Relaxed structures from a DFT study of interstitial N in HfZrO4 (Pc)

They can include metastable forms and reference structures, such as a clean host or a free molecule. Learned potentials proposed many of the starting structures, and made any amorphous part.

A periodic cell (Hf24NO96Zr24, net moment 1 μB), relaxed in HSE06:
145
Lattice="-5.2703 -10.0914 5.0721 -5.2277 5.0457 -10.1443 5.2845 -5.0457 -10.1443" pbc="T T T"
Zr -0.116 -1.184 -17.741
O -1.361 0.177 -16.464
O -1.31 -4.891 -16.449
O -0.667 -2.2 -15.937
O -3.187 -2.955 -15.731
Hf -2.418 -6.248 -15.208
Hf 0.234 -3.875 -15.194
Hf -2.398 -1.182 -15.169
O -3.806 -5.245 -13.945
O -1.165 -4.87 -13.941
O -3.79 -0.18 -13.918
O -1.16 0.173 -13.938
O -4.536 -7.923 -13.401
O -1.907 -7.235 -13.445
O 0.741 -2.867 -13.402
O -4.542 -2.899 -13.344
O -1.884 -2.16 -13.343
Zr -2.769 -8.899 -12.685
Zr -5.377 -6.218 -12.683
Zr -0.13 -6.239 -12.679
Zr -2.747 -3.875 -12.677
Zr 2.511 -3.85 -12.662
Zr -0.113 -1.183 -12.659
Zr -2.746 1.181 -12.658
O -1.407 -9.968 -11.469
O -4.02 -10.284 -11.409
O -3.989 -5.25 -11.407
O 1.233 -5.24 -11.381
O -1.371 -4.872 -11.396
O 3.852 -4.87 -11.387
O -4.002 -0.192 -11.391
O -1.37 0.189 -11.396
O -0.781 -7.317 -11.007
O -5.958 -7.237 -10.874
O 1.937 -2.843 -10.867
O -3.328 2.187 -10.859
O -3.332 -7.917 -10.847
O -3.304 -2.875 -10.845
O -5.941 -2.178 -10.836
O -0.673 -2.173 -10.834
Hf 0.17 -9.019 -10.359
Hf -5.048 -3.885 -10.16
Hf -2.438 -11.278 -10.144
Hf -5.063 -8.919 -10.143
Hf -2.412 -6.231 -10.13
Hf 2.782 -6.24 -10.131
Hf 0.21 -3.864 -10.119
Hf -2.422 -1.181 -10.137
Hf -5.057 1.174 -10.142
O -3.805 -10.274 -8.883
O -1.162 -9.88 -8.933
O -3.83 -5.238 -8.891
O -6.443 -4.854 -8.886
O 4.081 -4.893 -8.868
O -1.214 -4.821 -8.879
O -3.802 -0.184 -8.872
O -6.41 0.165 -8.857
O -1.179 0.184 -8.876
N 0.465 -7.58 -8.838
O 1.482 -5.145 -8.845
O -1.904 -12.246 -8.333
O -4.557 -7.929 -8.324
O -7.171 -7.218 -8.332
O -1.959 -7.171 -8.253
O 3.265 -7.247 -8.316
O -4.546 -2.885 -8.347
O 0.713 -2.859 -8.301
O -1.922 -2.155 -8.311
O -7.182 -2.148 -8.309
O -4.56 2.168 -8.324
Zr -0.128 -11.23 -7.626
Zr -2.771 -8.895 -7.616
O 0.686 -7.997 -7.596
Zr -5.399 -6.226 -7.609
Zr -8.03 -3.852 -7.601
Zr -2.789 -3.856 -7.62
Zr 2.513 -3.837 -7.579
Zr -5.365 -1.206 -7.599
Zr -0.137 -1.173 -7.599
Zr -2.768 1.17 -7.605
Zr 2.61 -8.983 -7.525
Zr -0.187 -6.092 -7.478
O -1.363 -9.875 -6.355
O -6.661 -4.87 -6.352
O -4.003 -10.27 -6.337
O 1.286 -10.327 -6.33
O -9.297 -5.228 -6.33
O -4.027 -5.226 -6.348
O 1.258 -5.215 -6.277
O -1.419 -4.806 -6.303
O -4.011 -0.188 -6.325
O -1.39 0.195 -6.327
O -0.701 -12.272 -5.816
O -3.325 -7.91 -5.777
O -5.958 -7.231 -5.784
O -8.592 -2.888 -5.776
O -3.345 -2.841 -5.808
O 1.924 -2.844 -5.766
O -5.969 -2.207 -5.809
O -0.693 -2.167 -5.77
O -3.328 2.181 -5.79
O -0.689 -7.149 -5.624
Hf 0.166 -13.964 -5.064
Hf -2.424 -11.249 -5.086
Hf -5.067 -8.925 -5.076
Hf 0.219 -8.9 -5.065
Hf -7.708 -6.212 -5.08
Hf -5.074 -3.878 -5.083
Hf -2.436 -1.172 -5.07
Hf -2.457 -6.226 -5.043
Hf 0.195 -3.837 -5.024
O -3.816 -10.28 -3.81
O -1.191 -9.897 -3.819
O -9.081 -5.229 -3.805
O -3.841 -5.228 -3.828
O -6.46 -4.874 -3.832
O -1.195 -4.855 -3.787
O -3.808 -0.174 -3.793
O -1.19 0.199 -3.789
O -1.913 -12.262 -3.286
O -4.554 -7.942 -3.266
O -7.194 -7.237 -3.281
O -4.553 -2.881 -3.287
O -1.912 -2.177 -3.28
O -1.96 -7.193 -3.202
O 0.705 -2.865 -3.232
Zr -5.429 -6.271 -2.586
Zr -2.764 -3.872 -2.566
Zr -2.776 -8.915 -2.528
Zr -0.156 -6.234 -2.519
Zr -0.169 -1.174 -2.515
O -4.028 -10.273 -1.259
O -1.392 -9.907 -1.271
O -3.999 -5.317 -1.329
O -1.403 -4.852 -1.243
O -3.366 -2.865 -0.821
O -3.328 -7.926 -0.694
O -5.969 -7.234 -0.73
O -0.742 -2.186 -0.698
Hf -2.453 -11.251 0.012
Hf -5.079 -8.91 0.006
Hf -2.451 -6.224 0.007
O -3.829 -5.1 1.233
O -3.844 -10.263 1.277
O -4.555 -7.871 1.794

A periodic cell (Hf24NO96Zr24, charge -1), relaxed in HSE06:
145
Lattice="-5.2703 -10.0914 5.0721 -5.2277 5.0457 -10.1443 5.2845 -5.0457 -10.1443" pbc="T T T"
Zr -0.101 -1.193 -17.741
O -1.328 -4.845 -16.476
O -1.355 0.195 -16.467
O -0.643 -2.159 -15.898
O -3.225 -2.883 -15.845
Hf -2.399 -6.224 -15.218
Hf 0.216 -3.877 -15.219
Hf -2.39 -1.158 -15.188
O -3.796 -5.217 -13.943
O -1.166 -4.862 -13.943
O -3.798 -0.177 -13.94
O -1.166 0.186 -13.937
O -4.529 -7.911 -13.398
O -1.899 -7.219 -13.412
O -4.531 -2.883 -13.382
O 0.732 -2.875 -13.4
O -1.897 -2.16 -13.368
Zr -2.759 -8.897 -12.683
Zr -5.375 -6.206 -12.682
Zr -0.125 -6.227 -12.673
Zr -2.757 -3.864 -12.672
Zr 2.504 -3.857 -12.664
Zr -0.12 -1.191 -12.664
Zr -2.76 1.183 -12.665
O -1.391 -9.939 -11.455
O -4.001 -10.269 -11.398
O -4.003 -5.234 -11.398
O 1.235 -5.233 -11.393
O -1.38 -4.858 -11.39
O 3.859 -4.876 -11.389
O -4.014 -0.19 -11.402
O -1.383 0.185 -11.397
O -3.322 -7.906 -10.851
O -0.734 -7.269 -10.933
O -5.947 -7.226 -10.858
O -3.314 -2.864 -10.85
O 1.931 -2.855 -10.865
O -3.322 2.184 -10.863
O -5.94 -2.183 -10.848
O -0.683 -2.187 -10.843
Hf 0.195 -8.952 -10.255
Hf -2.437 -11.268 -10.152
Hf -5.055 -8.913 -10.14
Hf -2.414 -6.222 -10.128
Hf 2.826 -6.233 -10.108
Hf -5.051 -3.869 -10.134
Hf 0.202 -3.888 -10.113
Hf -2.422 -1.181 -10.139
Hf -5.066 1.167 -10.135
O -3.819 -10.283 -8.874
O -1.216 -9.911 -8.949
O -3.81 -5.228 -8.877
O 1.487 -5.175 -8.873
O -6.436 -4.867 -8.881
O -1.168 -4.89 -8.853
O 4.094 -4.864 -8.865
O -3.809 -0.188 -8.878
O -6.451 0.171 -8.88
O -1.178 0.179 -8.875
N 0.834 -7.781 -8.568
O -1.908 -12.262 -8.338
O -4.541 -7.926 -8.324
O -7.169 -7.221 -8.33
O -1.94 -7.208 -8.303
O 3.409 -7.233 -8.318
O -4.538 -2.873 -8.328
O 0.724 -2.856 -8.319
O -7.169 -2.177 -8.329
O -1.907 -2.177 -8.327
O -4.519 2.166 -8.333
Zr -0.142 -11.22 -7.616
Zr -2.76 -8.923 -7.613
Zr 2.413 -8.904 -7.578
Zr -5.395 -6.229 -7.607
Zr -8.033 -3.853 -7.593
Zr -2.761 -3.869 -7.601
Zr 2.499 -3.859 -7.594
Zr -5.4 -1.17 -7.608
Zr -0.134 -1.177 -7.596
Zr -2.764 1.174 -7.606
Zr -0.15 -6.294 -7.5
O 0.232 -8.463 -7.442
O 1.305 -10.403 -6.285
O -4.028 -10.273 -6.329
O -1.422 -9.945 -6.321
O -9.289 -5.242 -6.328
O -4.03 -5.229 -6.337
O 1.25 -5.24 -6.316
O -6.653 -4.872 -6.346
O -1.411 -4.834 -6.305
O -4.007 -0.196 -6.335
O -1.387 0.189 -6.326
O -0.706 -12.292 -5.793
O -3.314 -7.907 -5.784
O -5.957 -7.235 -5.791
O -8.559 -2.909 -5.751
O -3.331 -2.858 -5.789
O 1.921 -2.858 -5.779
O -5.96 -2.189 -5.808
O -0.699 -2.181 -5.784
O -3.33 2.176 -5.8
O -0.692 -7.117 -5.554
Hf 0.185 -13.959 -5.066
Hf -2.442 -11.278 -5.059
Hf -5.065 -8.919 -5.073
Hf 0.218 -8.904 -5.108
Hf -7.704 -6.217 -5.076
Hf -5.075 -3.866 -5.081
Hf 0.182 -3.873 -5.063
Hf -2.439 -1.172 -5.071
Hf -2.466 -6.208 -5.037
O -3.821 -10.272 -3.801
O -1.187 -9.886 -3.816
O -9.073 -5.232 -3.797
O -3.845 -5.213 -3.809
O -6.456 -4.866 -3.828
O -1.206 -4.838 -3.784
O -3.817 -0.174 -3.805
O -1.194 0.187 -3.795
O -1.917 -12.255 -3.253
O -4.553 -7.924 -3.269
O -7.177 -7.23 -3.277
O -4.557 -2.866 -3.281
O 0.701 -2.867 -3.257
O -1.922 -2.168 -3.271
O -1.974 -7.178 -3.179
Zr -5.421 -6.241 -2.558
Zr -2.778 -8.909 -2.523
Zr -0.162 -6.235 -2.539
Zr -2.772 -3.858 -2.547
Zr -0.162 -1.183 -2.524
O -4.033 -10.273 -1.253
O -1.404 -9.905 -1.263
O -4.017 -5.259 -1.296
O -1.409 -4.853 -1.254
O -3.358 -2.842 -0.784
O -3.344 -7.918 -0.694
O -5.973 -7.235 -0.729
O -0.723 -2.196 -0.718
Hf -2.455 -11.263 0.008
Hf -5.083 -8.906 0.02
Hf -2.452 -6.22 0.002
O -3.871 -5.245 1.248
O -3.837 -10.268 1.275
O -4.576 -7.906 1.835

A periodic cell (Hf24NO96Zr24, charge -3), relaxed in HSE06:
145
Lattice="-5.2703 -10.0914 5.0721 -5.2277 5.0457 -10.1443 5.2845 -5.0457 -10.1443" pbc="T T T"
Zr -0.12 -1.224 -17.715
O -1.38 0.171 -16.465
O -1.275 -4.665 -16.407
O -0.627 -2.128 -15.847
Hf -2.408 -6.21 -15.214
Hf 0.243 -3.893 -15.212
Hf -2.408 -1.202 -15.202
O -3.788 -0.148 -13.982
O -3.812 -5.223 -13.948
O -1.175 -4.86 -13.918
O -1.16 0.175 -13.936
O -4.476 -2.823 -13.467
O 0.743 -2.881 -13.371
O -1.91 -2.172 -13.362
O -4.59 -7.96 -13.288
O -1.917 -7.199 -13.309
Zr -2.78 -8.903 -12.683
Zr -0.147 -6.235 -12.667
Zr 2.512 -3.869 -12.666
Zr -0.132 -1.196 -12.677
Zr -2.76 1.174 -12.664
Zr -5.382 -6.207 -12.616
Zr -2.801 -3.88 -12.634
O -4.009 -10.285 -11.394
O -1.401 -9.906 -11.409
O -4.009 -5.245 -11.394
O 1.247 -5.232 -11.402
O 3.868 -4.866 -11.384
O -1.383 -4.838 -11.385
O -4.029 -0.185 -11.434
O -1.392 0.186 -11.394
O -5.988 -2.251 -11.207
O -5.976 -7.277 -10.876
O 1.952 -2.859 -10.861
O -0.684 -2.191 -10.858
O -3.335 2.199 -10.856
O -3.313 -7.92 -10.828
O -0.682 -7.21 -10.833
O -3.37 -2.838 -10.815
Hf -5.067 -8.932 -10.156
Hf 0.204 -8.924 -10.169
Hf -2.434 -11.269 -10.149
Hf 2.84 -6.252 -10.12
Hf -2.459 -6.195 -10.141
Hf 0.208 -3.874 -10.145
Hf -2.437 -1.182 -10.137
Hf -5.055 1.155 -10.131
Hf -5.211 -3.687 -9.933
O -3.812 -10.293 -8.874
O -1.194 -9.895 -8.884
O 1.466 -5.225 -8.881
O -6.298 -5.125 -8.925
O -1.144 -4.871 -8.881
N -6.752 -2.633 -8.907
O -3.787 -0.153 -8.929
O -6.478 0.147 -8.891
O -1.162 0.182 -8.873
O -3.748 -5.185 -8.849
O 4.065 -4.906 -8.843
O -4.539 -7.936 -8.359
O 0.732 -7.933 -8.361
O -1.907 -12.262 -8.326
O -7.18 -7.277 -8.299
O 3.343 -7.272 -8.309
O -1.918 -7.215 -8.325
O 0.733 -2.866 -8.339
O -1.86 -2.167 -8.344
O -4.562 2.142 -8.308
O -4.407 -2.827 -8.171
Zr -0.137 -11.236 -7.613
Zr 2.474 -9.014 -7.598
Zr -2.776 -8.914 -7.622
Zr -5.352 -6.263 -7.582
Zr -0.113 -6.247 -7.632
Zr -2.719 -3.851 -7.594
Zr 2.5 -3.862 -7.594
Zr -0.118 -1.168 -7.607
Zr -2.784 1.146 -7.614
Zr -7.982 -3.593 -7.508
Zr -5.641 -1.279 -7.53
O -7.678 -1.541 -7.1
O -6.614 -4.801 -6.351
O -4.044 -10.278 -6.331
O 1.105 -10.151 -6.317
O -1.45 -9.91 -6.33
O -9.288 -5.222 -6.309
O -3.995 -5.236 -6.331
O 1.234 -5.228 -6.349
O -1.351 -4.859 -6.347
O -3.99 -0.223 -6.347
O -1.376 0.199 -6.329
O -0.672 -12.28 -5.797
O -3.371 -7.881 -5.848
O 1.921 -7.876 -5.812
O -5.987 -7.224 -5.774
O -0.717 -7.228 -5.844
O 1.919 -2.853 -5.804
O -0.698 -2.173 -5.805
O -3.332 2.183 -5.795
O -3.255 -2.92 -5.69
O -5.838 -2.126 -5.569
O -8.561 -3.004 -5.441
Hf -2.431 -11.273 -5.065
Hf -5.078 -8.914 -5.076
Hf -7.711 -6.18 -5.088
Hf -2.45 -6.204 -5.122
Hf 0.197 -3.854 -5.098
Hf -2.448 -1.172 -5.076
Hf 0.165 -13.979 -5.009
Hf 0.153 -8.87 -5.045
Hf -5.039 -3.89 -5.042
O -3.804 -10.26 -3.809
O -1.187 -9.915 -3.793
O -9.107 -5.28 -3.771
O -3.82 -5.24 -3.817
O -6.457 -4.874 -3.805
O -1.216 -4.831 -3.843
O -3.816 -0.181 -3.8
O -1.183 0.194 -3.797
O -1.918 -7.245 -3.407
O -1.924 -12.284 -3.291
O -4.559 -7.911 -3.308
O -7.201 -7.23 -3.263
O 0.696 -2.845 -3.282
O -4.559 -2.894 -3.202
O -1.924 -2.143 -3.23
Zr -0.154 -6.19 -2.62
Zr -2.758 -8.886 -2.536
Zr -5.417 -6.25 -2.526
Zr -2.783 -3.852 -2.54
Zr -0.121 -1.153 -2.52
O -4.045 -10.272 -1.256
O -4.066 -5.191 -1.315
O -1.391 -4.853 -1.284
O -1.472 -9.93 -1.249
O -3.442 -7.842 -0.857
O -5.99 -7.227 -0.705
O -3.335 -2.863 -0.714
O -0.706 -2.186 -0.701
Hf -5.061 -8.924 0.007
Hf -2.38 -6.296 -0.045
Hf -2.457 -11.259 0.054
O -3.868 -5.262 1.203
O -3.801 -10.204 1.276
O -4.558 -7.881 1.816

A periodic cell (Hf24NO96Zr24, charge -3), relaxed in HSE06:
145
Lattice="-5.2703 -10.0914 5.0721 -5.2277 5.0457 -10.1443 5.2845 -5.0457 -10.1443" pbc="T T T"
Zr -0.123 -1.229 -17.712
O -1.377 0.168 -16.465
O -1.334 -4.758 -16.419
O -0.65 -2.168 -15.854
Hf 0.221 -3.927 -15.23
Hf -2.405 -1.197 -15.193
Hf -5.055 -8.947 -15.086
Hf -2.407 -6.304 -15.086
O -3.181 -8.177 -14.927
O -3.786 -0.143 -13.987
O -3.839 -5.258 -13.921
O -1.192 -4.837 -13.906
O -1.154 0.177 -13.946
O -4.468 -2.836 -13.48
O 0.741 -2.886 -13.377
O -1.917 -2.16 -13.34
O -4.744 -8.056 -13.061
O -1.922 -7.09 -13.079
Zr -2.832 -8.868 -12.753
Zr 2.518 -3.862 -12.68
Zr -0.125 -1.196 -12.684
Zr -2.766 1.185 -12.664
Zr -5.401 -6.202 -12.58
Zr -0.121 -6.221 -12.645
Zr -2.8 -3.887 -12.629
O -3.994 -10.301 -11.397
O -1.399 -9.884 -11.43
O -4.01 -5.228 -11.383
O 1.264 -5.222 -11.397
O 3.871 -4.869 -11.395
O -1.366 -4.81 -11.37
O -4.022 -0.179 -11.443
O -1.384 0.205 -11.4
O -5.983 -2.257 -11.233
O 1.979 -2.86 -10.853
O -3.35 2.23 -10.867
O -3.297 -7.929 -10.784
O -5.973 -7.234 -10.785
O -3.378 -2.833 -10.787
O -0.665 -2.174 -10.848
O -0.629 -7.169 -10.746
Hf -2.43 -11.256 -10.167
Hf -5.044 -8.927 -10.17
Hf 0.198 -8.922 -10.167
Hf -2.449 -6.2 -10.147
Hf 2.837 -6.241 -10.137
Hf 0.205 -3.871 -10.141
Hf -2.425 -1.168 -10.143
Hf -5.051 1.147 -10.112
Hf -5.208 -3.66 -9.938
O -3.75 -0.125 -8.959
O -3.803 -10.293 -8.879
O -1.17 -9.915 -8.89
O -3.79 -5.194 -8.856
O 1.447 -5.238 -8.883
O -6.393 -5.043 -8.876
O -1.165 -4.86 -8.872
O 4.034 -4.9 -8.852
N -6.751 -2.566 -8.945
O -6.488 0.121 -8.857
O -1.147 0.175 -8.878
O -1.882 -12.267 -8.319
O 0.717 -7.953 -8.335
O -4.549 -7.949 -8.33
O -7.192 -7.248 -8.288
O -1.934 -7.207 -8.305
O 3.332 -7.25 -8.312
O 0.723 -2.878 -8.334
O -1.886 -2.169 -8.337
O -4.592 2.107 -8.276
O -4.456 -2.853 -8.107
Zr -7.892 -3.789 -7.742
Zr -0.084 -11.276 -7.624
Zr 2.473 -8.961 -7.591
Zr -2.764 -8.927 -7.619
Zr -5.356 -6.266 -7.59
Zr -0.129 -6.25 -7.634
Zr -2.733 -3.863 -7.59
Zr 2.491 -3.881 -7.605
Zr -0.128 -1.177 -7.618
Zr -2.794 1.148 -7.613
Zr -5.748 -1.344 -7.462
O -7.7 -1.938 -6.875
O 1.231 -5.236 -6.351
O -4.013 -0.24 -6.364
O -4.03 -10.282 -6.339
O 1.159 -10.193 -6.327
O -1.42 -9.934 -6.336
O -3.995 -5.253 -6.33
O -9.267 -5.118 -6.328
O -1.355 -4.868 -6.345
O -6.604 -4.764 -6.348
O -1.39 0.189 -6.337
O -0.574 -12.292 -5.765
O -3.356 -7.9 -5.836
O 1.923 -7.881 -5.804
O -5.981 -7.204 -5.779
O -0.712 -7.244 -5.834
O 1.917 -2.871 -5.809
O -0.7 -2.176 -5.806
O -3.337 2.17 -5.779
O -3.243 -2.941 -5.666
O -5.776 -2.07 -5.387
Hf -2.419 -11.27 -5.059
Hf -5.075 -8.911 -5.084
Hf 0.173 -8.905 -5.065
Hf -7.716 -6.156 -5.087
Hf -2.449 -6.215 -5.121
Hf 0.186 -3.859 -5.097
Hf -2.459 -1.174 -5.082
Hf -5.03 -3.892 -5.021
O -3.8 -10.261 -3.828
O -1.19 -9.908 -3.791
O -9.171 -5.389 -3.764
O -3.822 -5.24 -3.813
O -6.462 -4.882 -3.809
O -1.216 -4.834 -3.842
O -3.823 -0.187 -3.804
O -1.191 0.19 -3.806
O -1.926 -7.232 -3.395
O -1.952 -12.266 -3.267
O -4.561 -7.91 -3.309
O -7.205 -7.237 -3.278
O 0.686 -2.847 -3.279
O -1.929 -2.136 -3.218
O -4.568 -2.924 -3.135
Zr -0.142 -6.199 -2.633
Zr -2.763 -8.882 -2.548
Zr -5.429 -6.239 -2.534
Zr -2.779 -3.85 -2.536
Zr -0.131 -1.147 -2.506
O -4.051 -10.277 -1.28
O -4.052 -5.212 -1.301
O -1.375 -4.839 -1.277
O -1.476 -9.933 -1.239
O -3.435 -7.859 -0.854
O -6 -7.23 -0.729
O -3.314 -2.881 -0.691
O -0.693 -2.171 -0.686
Hf -2.395 -6.259 -0.083
Hf -2.473 -11.293 0.021
Hf -5.085 -8.924 -0.024
O -3.841 -10.268 1.236
O -3.828 -5.281 1.234
O -4.521 -7.912 1.76

A periodic cell (Hf24NO96Zr24, net moment 1 μB), relaxed in DD-r2SCAN (20.5% exact exchange):
145
Lattice="-5.2573 -10.0683 5.0593 -5.2122 5.0342 -10.1186 5.2723 -5.0342 -10.1186" pbc="T T T"
Zr -0.113 -1.178 -17.697
O -1.297 -4.873 -16.41
O -1.347 0.182 -16.423
O -0.66 -2.188 -15.884
O -3.172 -2.951 -15.676
Hf -2.409 -6.23 -15.171
Hf 0.235 -3.867 -15.157
Hf -2.389 -1.176 -15.131
O -3.803 -5.238 -13.915
O -1.168 -4.849 -13.91
O -3.787 -0.185 -13.887
O -1.163 0.182 -13.906
O -4.531 -7.915 -13.357
O -1.909 -7.204 -13.399
O 0.733 -2.87 -13.358
O -4.538 -2.903 -13.299
O -1.886 -2.14 -13.298
Zr -2.758 -8.879 -12.654
Zr -5.36 -6.2 -12.653
Zr -0.127 -6.221 -12.648
Zr -2.737 -3.865 -12.648
Zr 2.507 -3.84 -12.63
Zr -0.109 -1.176 -12.627
Zr -2.736 1.179 -12.628
O -4.001 -10.262 -11.381
O -1.396 -9.943 -11.442
O -3.968 -5.241 -11.378
O 1.239 -5.229 -11.352
O -1.357 -4.854 -11.367
O 3.851 -4.853 -11.359
O -3.982 -0.194 -11.364
O -1.356 0.195 -11.368
O -0.774 -7.296 -10.969
O -3.317 -7.902 -10.805
O -5.937 -7.214 -10.833
O -3.289 -2.871 -10.804
O 1.936 -2.839 -10.826
O -5.92 -2.166 -10.795
O -0.666 -2.161 -10.793
O -3.314 2.18 -10.819
Hf 0.172 -9 -10.334
Hf -2.432 -11.248 -10.12
Hf -5.049 -8.899 -10.118
Hf -2.404 -6.213 -10.105
Hf 2.776 -6.22 -10.106
Hf -5.033 -3.875 -10.135
Hf 0.209 -3.855 -10.094
Hf -2.415 -1.174 -10.113
Hf -5.043 1.17 -10.118
O -3.802 -10.256 -8.864
O -1.166 -9.846 -8.914
O -3.824 -5.231 -8.872
O -6.433 -4.833 -8.867
O -1.213 -4.806 -8.859
O -3.799 -0.189 -8.854
O -1.183 0.193 -8.857
N 0.466 -7.58 -8.803
O 1.471 -5.14 -8.824
O 4.063 -4.872 -8.849
O -6.401 0.174 -8.84
O -1.906 -12.204 -8.302
O -4.549 -7.92 -8.292
O -7.158 -7.189 -8.3
O 3.246 -7.217 -8.283
O -4.542 -2.888 -8.314
O 0.704 -2.863 -8.268
O -7.171 -2.129 -8.277
O -1.924 -2.139 -8.281
O -4.556 2.153 -8.293
O -1.954 -7.143 -8.221
Zr -0.125 -11.2 -7.608
Zr -2.76 -8.875 -7.599
O 0.664 -8.001 -7.555
Zr -5.382 -6.208 -7.591
Zr -8.007 -3.843 -7.583
Zr -2.779 -3.846 -7.601
Zr 2.508 -3.828 -7.561
Zr -5.35 -1.2 -7.581
Zr -0.134 -1.167 -7.581
Zr -2.76 1.167 -7.587
Zr 2.6 -8.96 -7.507
Zr -0.179 -6.078 -7.458
O 1.292 -10.308 -6.314
O -3.983 -10.247 -6.321
O -1.351 -9.847 -6.339
O -9.264 -5.218 -6.314
O -4.007 -5.216 -6.332
O 1.266 -5.207 -6.261
O -6.634 -4.853 -6.336
O -1.404 -4.787 -6.287
O -3.992 -0.189 -6.31
O -1.378 0.201 -6.311
O -0.695 -12.238 -5.789
O -5.937 -7.207 -5.755
O -3.332 -2.838 -5.779
O -5.949 -2.195 -5.781
O -3.315 2.173 -5.763
O -3.309 -7.894 -5.749
O -8.564 -2.885 -5.747
O 1.924 -2.841 -5.738
O -0.686 -2.155 -5.742
O -0.68 -7.12 -5.588
Hf 0.166 -13.932 -5.052
Hf -2.418 -11.219 -5.074
Hf -5.053 -8.905 -5.064
Hf 0.216 -8.879 -5.056
Hf -7.689 -6.194 -5.069
Hf -5.062 -3.87 -5.071
Hf -2.43 -1.165 -5.058
Hf -2.452 -6.206 -5.031
Hf 0.194 -3.829 -5.013
O -3.814 -10.263 -3.804
O -1.196 -9.863 -3.814
O -9.065 -5.223 -3.799
O -3.84 -5.222 -3.821
O -6.452 -4.852 -3.825
O -1.201 -4.833 -3.781
O -3.806 -0.18 -3.786
O -1.195 0.208 -3.783
O -1.916 -12.22 -3.268
O -7.184 -7.208 -3.263
O -4.551 -2.885 -3.267
O -1.916 -2.158 -3.261
O -4.551 -7.935 -3.246
O -1.966 -7.162 -3.181
O 0.694 -2.868 -3.214
Zr -5.414 -6.254 -2.582
Zr -2.757 -3.862 -2.56
Zr -2.767 -8.894 -2.523
Zr -0.155 -6.216 -2.517
Zr -0.167 -1.168 -2.511
O -4.009 -10.252 -1.256
O -1.38 -9.879 -1.268
O -3.982 -5.307 -1.325
O -1.392 -4.835 -1.242
O -3.355 -2.859 -0.807
O -3.316 -7.91 -0.678
O -5.949 -7.211 -0.715
O -0.737 -2.175 -0.682
Hf -2.447 -11.221 0.011
Hf -5.067 -8.89 0.005
Hf -2.445 -6.206 0.005
O -3.829 -5.096 1.227
O -3.842 -10.246 1.271
O -4.552 -7.863 1.8
